Relaxed structures from a DFT study of N on O's site in a stack of monoclinic HfO2(001) between TaC(001) electrodes

They can include metastable forms and reference structures, such as a clean host or a free molecule. Learned potentials proposed many of the starting structures, and made any amorphous part.

A periodic cell (C65Hf60O120Ta65), relaxed in r2SCAN:
310
Lattice="11.465 0 0 0.1213 11.555 0 0.0955 0.932 28.1631" pbc="T T T"
Ta 11.366 0.474 0.035
C 10.885 2.713 0.028
C 3.841 3.549 0.007
C 8.316 4.498 0
C 1.22 5.364 0.006
Ta 3.383 5.719 0.042
C 10.088 7.148 0.001
Ta 5.179 8.569 0.035
Ta 9.767 9.383 0.013
C 9.16 0.056 0.067
Ta 4.239 1.329 0.075
Ta 8.789 2.334 0.089
Ta 1.6 3.151 0.087
Ta 6.086 3.937 0.083
Ta 7.946 6.649 0.059
Ta 0.863 7.576 0.068
C 4.863 10.701 0.084
Ta 7.114 11.211 0.09
Ta 10.512 4.978 0.207
Ta 5.625 6.242 2.138
C 11.352 0.481 2.232
Ta 2.08 0.911 2.22
C 4.298 1.355 2.224
Ta 6.537 1.818 2.2
C 1.661 3.136 2.239
Ta 3.88 3.576 2.24
C 6.075 4.029 2.246
C 3.462 5.804 2.215
C 7.869 6.707 2.213
C 0.843 7.59 2.229
Ta 3.044 8.03 2.222
C 5.265 8.48 2.206
Ta 7.497 8.912 2.162
C 9.684 9.375 2.215
Ta 0.416 9.838 2.235
C 2.635 10.25 2.206
C 7.062 11.139 2.238
C 8.724 2.261 2.256
Ta 10.908 2.649 2.255
Ta 8.244 4.508 2.272
C 10.506 4.933 2.254
Ta 1.308 5.368 2.264
Ta 10.097 7.207 2.257
Ta 4.834 10.691 2.259
Ta 9.294 11.56 2.253
C 2.091 0.919 4.447
Ta 4.313 1.358 4.433
C 6.506 1.807 4.446
Ta 1.64 3.142 4.449
C 3.875 3.582 4.447
Ta 6.09 4.046 4.447
Ta 3.481 5.817 4.434
C 5.668 6.251 4.433
Ta 7.86 6.706 4.436
C 3.048 8.022 4.424
Ta 5.269 8.465 4.442
C 7.473 8.918 4.449
C 0.429 9.812 4.44
C 4.84 10.69 4.449
Ta 7.053 11.131 4.443
Ta 11.36 0.486 4.462
Ta 8.708 2.26 4.466
C 10.927 2.701 4.496
C 8.296 4.482 4.45
Ta 10.503 4.93 4.462
C 1.247 5.362 4.47
C 10.089 7.147 4.476
Ta 0.839 7.58 4.477
Ta 9.679 9.358 4.468
Ta 2.627 10.237 4.468
C 9.265 11.596 4.461
Ta 3.803 3.601 6.644
C 6.075 4.021 6.645
Ta 8.339 4.479 6.625
Ta 3.066 7.973 6.623
Ta 0.38 9.815 6.642
Ta 4.89 10.673 6.638
C 7.063 11.134 6.647
C 11.359 0.477 6.698
Ta 2.114 0.97 6.673
C 4.293 1.356 6.656
Ta 6.487 1.751 6.682
C 8.721 2.257 6.67
C 1.658 3.139 6.698
C 10.51 4.93 6.701
Ta 1.245 5.327 6.687
C 3.457 5.799 6.681
Ta 5.684 6.281 6.724
C 7.875 6.699 6.667
Ta 10.04 7.151 6.722
C 0.824 7.581 6.679
C 5.264 8.479 6.663
C 9.675 9.374 6.67
C 2.634 10.241 6.668
Ta 9.255 11.585 6.67
Ta 10.954 2.703 6.778
Ta 7.483 8.951 6.751
Ta 6.043 3.981 8.691
Ta 2.632 10.162 8.721
Ta 4.256 1.304 8.833
Ta 8.703 2.274 8.809
C 8.274 4.466 8.826
Ta 7.853 6.532 8.846
Ta 0.858 7.589 8.827
C 3.036 7.991 8.846
Ta 5.226 8.486 8.825
Ta 9.743 9.477 8.83
Ta 7.053 11.268 8.819
Ta 11.416 0.471 8.854
C 2.152 0.915 8.926
C 6.473 1.86 8.948
Ta 1.692 3.176 8.913
C 3.863 3.573 8.863
Ta 10.509 4.923 8.871
Ta 3.431 5.823 8.881
C 0.451 9.811 8.862
C 4.832 10.666 8.898
C 9.29 11.624 8.914
C 1.245 5.365 8.98
C 5.661 6.204 8.998
C 10.004 7.126 9.014
C 7.495 8.983 8.98
C 10.883 2.698 9.167
O 4.403 1.422 10.933
O 7.799 6.423 10.948
O 0.258 7.739 10.904
O 8.338 2.489 10.972
O 5.687 8.311 10.969
O 9.648 9.66 11.018
O 7.061 11.373 11.047
O 0.896 11.683 10.982
O 1.687 2.951 11.103
O 3.739 5.649 11.062
Hf 6.394 1.819 11.245
Hf 5.785 5.997 11.238
Hf 7.528 9.433 11.172
O 10.308 5.047 11.302
O 2.957 8.722 11.276
Hf 10.135 3.016 11.443
Hf 9.788 6.998 11.4
Hf 2.526 1.059 11.627
Hf 10.936 10.848 12.017
O 5.863 3.831 12.146
Hf 2.613 4.398 12.218
Hf 1.541 7.954 12.317
O 10.235 1.176 12.395
Hf 4.502 9.1 12.422
O 8.41 8.22 12.557
O 3.598 10.917 12.588
O 1.569 6.015 12.704
O 3.252 2.521 13.114
O 5.432 7.178 13.22
O 0.787 9.657 13.18
O 6.397 9.779 13.299
O 1.514 0.676 13.493
O 6.117 1.417 13.467
O 9.238 3.178 13.473
O 10.98 7.337 13.475
O 3.945 4.924 13.749
O 1.061 3.893 13.788
O 8.143 6.095 13.931
O 3.22 8.491 13.896
O 10.156 10.794 13.941
Hf 5.098 3.223 13.967
Hf 7.303 7.881 14.221
Hf 9.559 1.27 14.361
Hf 2.477 10.587 14.363
Hf 0.398 5.74 14.457
Hf 6.292 11.323 14.726
Hf 1.781 2.28 14.76
Hf 10.845 9.051 14.83
Hf 8.476 4.444 14.863
Hf 4.115 6.672 14.851
O 4.318 11.076 15.136
O 11.211 1.817 15.207
O 6.499 4.035 15.188
O 8.895 8.645 15.237
O 2.042 6.418 15.273
O 8.197 11.752 15.514
O 3.655 2.539 15.71
O 10.451 4.782 15.683
O 5.992 7.062 15.801
O 1.298 9.447 15.759
O 6.623 9.599 16.022
O 2.101 11.913 16.038
O 8.902 2.579 16.055
O 11.254 7.244 16.119
O 4.315 5.157 16.326
O 5.842 0.959 16.472
O 1.325 3.331 16.565
O 3.657 7.924 16.553
O 10.5 10.145 16.611
O 8.209 5.464 16.714
Hf 3.862 0.625 16.97
Hf 10.783 2.922 16.992
Hf 1.681 7.549 17.041
Hf 8.495 9.795 16.966
Hf 6.19 5.218 17.102
Hf 7.557 1.599 17.337
Hf 3.075 3.946 17.414
Hf 9.935 6.242 17.436
Hf 5.383 8.543 17.395
Hf 0.802 10.848 17.403
O 11.221 1.095 17.764
O 6.67 3.386 17.845
O 8.964 8.008 17.817
O 4.461 10.366 17.789
O 2.139 5.773 17.88
O 3.914 2.226 18.349
O 8.584 11.486 18.261
O 10.841 4.556 18.36
O 6.268 6.85 18.445
O 1.712 9.17 18.398
O 9.291 2.497 18.641
O 2.484 11.722 18.605
O 0.154 7.119 18.744
O 7.058 9.416 18.654
O 4.78 4.754 18.846
O 6.513 1.26 19.185
O 1.98 3.626 19.229
O 4.305 8.214 19.223
O 8.916 5.937 19.339
O 11.258 10.551 19.257
Hf 10.139 0.772 19.575
Hf 3.375 10.031 19.6
Hf 5.653 3.06 19.688
Hf 1.091 5.435 19.659
Hf 7.943 7.732 19.672
Hf 2.401 1.786 19.966
Hf 9.373 4.101 20.023
Hf 7.115 11.034 20.017
Hf 4.826 6.46 20.115
Hf 0.194 8.745 20.101
O 0.392 1.499 20.377
O 9.654 8.535 20.391
O 5.115 10.718 20.425
O 7.389 3.683 20.549
O 2.832 6.064 20.527
O 4.276 2.086 20.931
O 8.982 11.297 20.901
O 11.246 4.384 20.978
O 6.711 6.677 21.089
O 2.098 9.026 21.052
O 9.6 2.207 21.242
O 2.804 11.488 21.187
O 7.358 9.185 21.283
O 0.578 6.832 21.38
O 5.183 4.482 21.554
O 2.023 2.807 21.825
O 4.419 7.6 21.836
O 6.739 12.189 21.876
O 9.047 4.946 21.976
O 11.265 9.736 21.985
Hf 11.481 2.483 22.245
Hf 4.725 11.807 22.183
Hf 2.469 7.183 22.308
Hf 9.215 9.498 22.269
Hf 7.094 4.751 22.38
Hf 8.317 1.436 22.622
Hf 3.683 3.478 22.614
Hf 10.81 5.721 22.704
Hf 1.564 10.533 22.662
O 9.657 7.476 22.802
Hf 6.158 8.149 22.763
O 3.131 5.424 23.141
O 0.616 12.293 23.095
O 5.307 10.087 23.177
O 4.55 1.867 23.515
O 7.26 3.041 23.504
O 9.163 11.296 23.471
O 0.232 4.045 23.569
O 6.946 6.346 23.72
O 2.432 8.837 23.722
O 3.248 11.417 23.689
O 9.953 2.153 23.855
O 7.853 9.004 23.892
O 1.041 6.665 24.053
O 4.97 7.918 24.42
O 2.782 3.324 24.523
O 9.825 5.391 24.618
Hf 8.811 7.126 24.643
O 0.596 10.338 24.595
Hf 4.07 9.77 24.791
Hf 10.708 11.809 24.81
Hf 2.257 5.232 25.021
Hf 3.262 1.453 25.158
Hf 0.7 8.437 25.157
O 10.317 8.162 25.299
Hf 10.623 3.548 25.407
Hf 6.775 2.715 25.901
Hf 5.678 6.681 25.88
Hf 7.616 10.153 25.869
O 7.24 12.16 25.927
O 11.367 1.653 26.002
O 6.188 4.754 25.993
O 3.595 6.337 25.997
O 4.764 2.139 26.129
O 8.759 3.159 26.125
O 0.924 4.341 26.135
O 7.563 7.735 26.108
O 5.582 9.791 26.081
O 9.625 10.639 26.061
O 3.113 11.178 26.08
C 2.203 1.864 28.023
C 6.638 2.729 28.125
C 5.722 7.13 28.065
C 3.161 8.96 28.076
C 7.59 9.902 28.076
C 0.541 10.754 28.096
Ta 2.712 11.184 28.146
